Relaxed crystal structures

BaZnBr4 (Pnna), relaxed in r2SCAN:
{"group": "Pnna", "cell": {"a": 7.643, "b": 10.319, "c": 10.202}, "sites": [["Ba", "4d", 0.6763, 0.25, 0.25], ["Zn", "4c", 0.25, 0, 0.1726], ["Br", "8e", 0.3366, 0.188, 0.0493], ["Br", "8e", -0.003, 0.0394, 0.3112]]}

HgZnI4 (I41cd), relaxed in r2SCAN:
{"group": "I4_1cd", "cell": {"a": 12.743, "c": 24.652}, "sites": [["Zn", "16b", 0.1238, 0.1122, 0.06], ["Hg", "16b", 0.1124, -0.1263, -0.0641], ["I", "8a", 0, 0, 0.1226], ["I", "8a", 0, 0, -0.1378], ["I", "16b", 0.2492, -0.0037, 0.0011], ["I", "16b", 0.0195, 0.2501, 0.0017], ["I", "16b", 0.2382, 0.2379, 0.1211]]}

CdZnI4 (I41cd), relaxed in r2SCAN:
{"group": "I4_1cd", "cell": {"a": 12.837, "c": 24.53}, "sites": [["Zn", "16b", 0.1238, 0.1099, 0.06], ["Cd", "16b", 0.1109, -0.1263, -0.0644], ["I", "8a", 0, 0, 0.1232], ["I", "8a", 0, 0, -0.1371], ["I", "16b", 0.2469, -0.0069, 0.0008], ["I", "16b", 0.021, 0.2471, 0.0013], ["I", "16b", 0.2385, 0.2335, 0.1217]]}

CdZnI4 (P-43n), relaxed in r2SCAN:
{"group": "P-43n", "cell": {"a": 12.413}, "sites": [["Zn", "6d", 0.25, 0, 0.5], ["Cd", "6c", 0.25, 0.5, 0], ["I", "24i", 0.1351, 0.1215, 0.3706]]}

BaZnF4 (P21/c), relaxed in r2SCAN:
{"group": "P2_1/n", "cell": {"a": 12.827, "b": 7.159, "c": 7.7, "beta": 90.07}, "sites": [["Ba", "4e", 0.1569, 0.6641, 0.1588], ["Ba", "4e", 0.1337, 0.9536, 0.6363], ["Zn", "4e", 0.0806, 0.1693, 0.0772], ["Zn", "4e", 0.084, 0.4606, 0.6485], ["F", "4e", 0.0937, 0.0168, 0.2933], ["F", "4e", 0.1917, 0.6074, 0.7708], ["F", "4e", 0.0533, 0.6562, 0.4631], ["F", "4e", 0.2204, 0.2993, 0.089], ["F", "4e", 0.0634, 0.2583, 0.8285], ["F", "4e", 0.1779, 0.3079, 0.5073], ["F", "4e", 0.0168, 0.3905, 0.1871], ["F", "4e", 0.0853, 0.9173, 0.9565]]}

ZnMoO4 (P-1), relaxed in r2SCAN:
{"group": "P-1", "cell": {"a": 6.955, "b": 8.341, "c": 9.694, "alpha": 96.6, "beta": 107.03, "gamma": 101.72}, "sites": [["Zn", "2i", 0.7537, 0.6951, 0.41], ["Zn", "2i", 0.4679, 0.8856, 0.2125], ["Zn", "2i", 0.9661, 0.3054, 0.0121], ["Mo", "2i", 0.0056, 0.9889, 0.2566], ["Mo", "2i", 0.1998, 0.6031, 0.3398], ["Mo", "2i", 0.5224, 0.2962, 0.125], ["O", "2i", 0.6519, 0.4804, 0.253], ["O", "2i", 0.2456, 0.4381, 0.4274], ["O", "2i", 0.059, 0.7108, 0.4232], ["O", "2i", 0.1602, 0.0952, 0.43], ["O", "2i", 0.4514, 0.732, 0.357], ["O", "2i", 0.7642, 0.8668, 0.2625], ["O", "2i", 0.5221, 0.123, 0.2143], ["O", "2i", 0.1494, 0.8626, 0.182], ["O", "2i", 0.3576, 0.728, 0.0162], ["O", "2i", 0.265, 0.2989, 0.0386], ["O", "2i", 0.9498, 0.1345, 0.1463], ["O", "2i", 0.0534, 0.5224, 0.1499]]}

BaZnI4 (P21/c), relaxed in r2SCAN:
{"group": "P2_1/n", "cell": {"a": 21.342, "b": 9.271, "c": 10.697, "beta": 77.7}, "sites": [["Ba", "4e", 0.0907, 0.6736, 0.1234], ["Ba", "4e", 0.1629, 0.9552, 0.6003], ["Zn", "4e", 0.0973, 0.1767, 0.1206], ["Zn", "4e", 0.1612, 0.4473, 0.5827], ["I", "4e", 0.0839, 0.0115, 0.3213], ["I", "4e", 0.2043, 0.6051, 0.7495], ["I", "4e", 0.1149, 0.6394, 0.4478], ["I", "4e", 0.1913, 0.3617, 0.0998], ["I", "4e", 0.0678, 0.2698, 0.6831], ["I", "4e", 0.2406, 0.2678, 0.4394], ["I", "4e", -0.002, 0.3472, 0.1414], ["I", "4e", 0.1055, 0.9854, 0.9377]]}

CdZnBr4 (I41cd), relaxed in r2SCAN:
{"group": "I4_1cd", "cell": {"a": 11.763, "c": 22.982}, "sites": [["Zn", "16b", 0.1234, 0.1145, 0.06], ["Cd", "16b", 0.117, -0.1274, -0.0644], ["Br", "8a", 0, 0, 0.1213], ["Br", "8a", 0, 0, -0.1355], ["Br", "16b", 0.2489, -0.0016, 0.0019], ["Br", "16b", 0.0172, 0.2493, 0.0019], ["Br", "16b", 0.2358, 0.2397, 0.1214]]}

MgZnBr4 (I41cd), relaxed in r2SCAN:
{"group": "I4_1cd", "cell": {"a": 11.867, "c": 22.221}, "sites": [["Zn", "16b", 0.1237, 0.108, 0.0615], ["Mg", "16b", 0.1105, -0.1273, -0.064], ["Br", "8a", 0, 0, 0.1266], ["Br", "8a", 0, 0, -0.1313], ["Br", "16b", 0.2417, -0.0127, 0.0008], ["Br", "16b", 0.0184, 0.2417, 0.0013], ["Br", "16b", 0.2417, 0.228, 0.1236]]}

MgZnCl4 (I41cd), relaxed in r2SCAN:
{"group": "I4_1cd", "cell": {"a": 11.182, "c": 21.167}, "sites": [["Zn", "16b", 0.1236, 0.1107, 0.0615], ["Mg", "16b", 0.1141, -0.1281, -0.064], ["Cl", "8a", 0, 0, 0.1245], ["Cl", "8a", 0, 0, -0.1273], ["Cl", "16b", 0.2394, -0.011, 0.0009], ["Cl", "16b", 0.015, 0.2394, 0.0013], ["Cl", "16b", 0.2417, 0.2279, 0.1233]]}

MgZnCl4 (P21/c), relaxed in r2SCAN:
{"group": "P2_1/c", "cell": {"a": 7.081, "b": 6.354, "c": 12.71, "beta": 92.74}, "sites": [["Mg", "4e", 0.1355, 0.9811, 0.3721], ["Zn", "4e", 0.6736, 0.329, 0.8945], ["Cl", "4e", 0.6845, 0.1846, 0.0556], ["Cl", "4e", 0.8246, 0.6485, 0.9424], ["Cl", "4e", 0.9297, 0.2052, 0.8049], ["Cl", "4e", 0.4042, 0.3356, 0.7997]]}

MgZnCl4 (P2/m), relaxed in r2SCAN:
{"group": "P2/m", "cell": {"a": 6.228, "b": 3.597, "c": 6.093, "beta": 89.96}, "sites": [["Mg", "1a", 0, 0, 0], ["Zn", "1e", 0.5, 0.5, 0], ["Cl", "2m", 0.3374, 0, 0.2234], ["Cl", "2n", 0.8298, 0.5, 0.225]]}

MgZnBr4 (P2/m), relaxed in r2SCAN:
{"group": "P2/m", "cell": {"a": 6.589, "b": 3.799, "c": 6.519, "beta": 89.95}, "sites": [["Mg", "1a", 0, 0, 0], ["Zn", "1e", 0.5, 0.5, 0], ["Br", "2m", 0.3382, 0, 0.2265], ["Br", "2n", 0.829, 0.5, 0.2296]]}

MgZnBr4 (P21/c), relaxed in r2SCAN:
{"group": "P2_1/c", "cell": {"a": 7.473, "b": 6.811, "c": 13.505, "beta": 92.73}, "sites": [["Mg", "4e", 0.1387, 0.981, 0.374], ["Zn", "4e", 0.68, 0.3323, 0.8967], ["Br", "4e", 0.6843, 0.1808, 0.056], ["Br", "4e", 0.8224, 0.6529, 0.9413], ["Br", "4e", 0.9338, 0.2003, 0.807], ["Br", "4e", 0.4092, 0.3357, 0.7999]]}

MgZnBr4 (Cmcm), relaxed in r2SCAN:
{"group": "Cmcm", "cell": {"a": 7.544, "b": 10.798, "c": 8.058}, "sites": [["Mg", "4a", 0, 0, 0], ["Zn", "4c", 0, 0.3466, 0.25], ["Br", "8f", 0, 0.2424, -0.007], ["Br", "8g", 0.2532, 0.4988, 0.25]]}
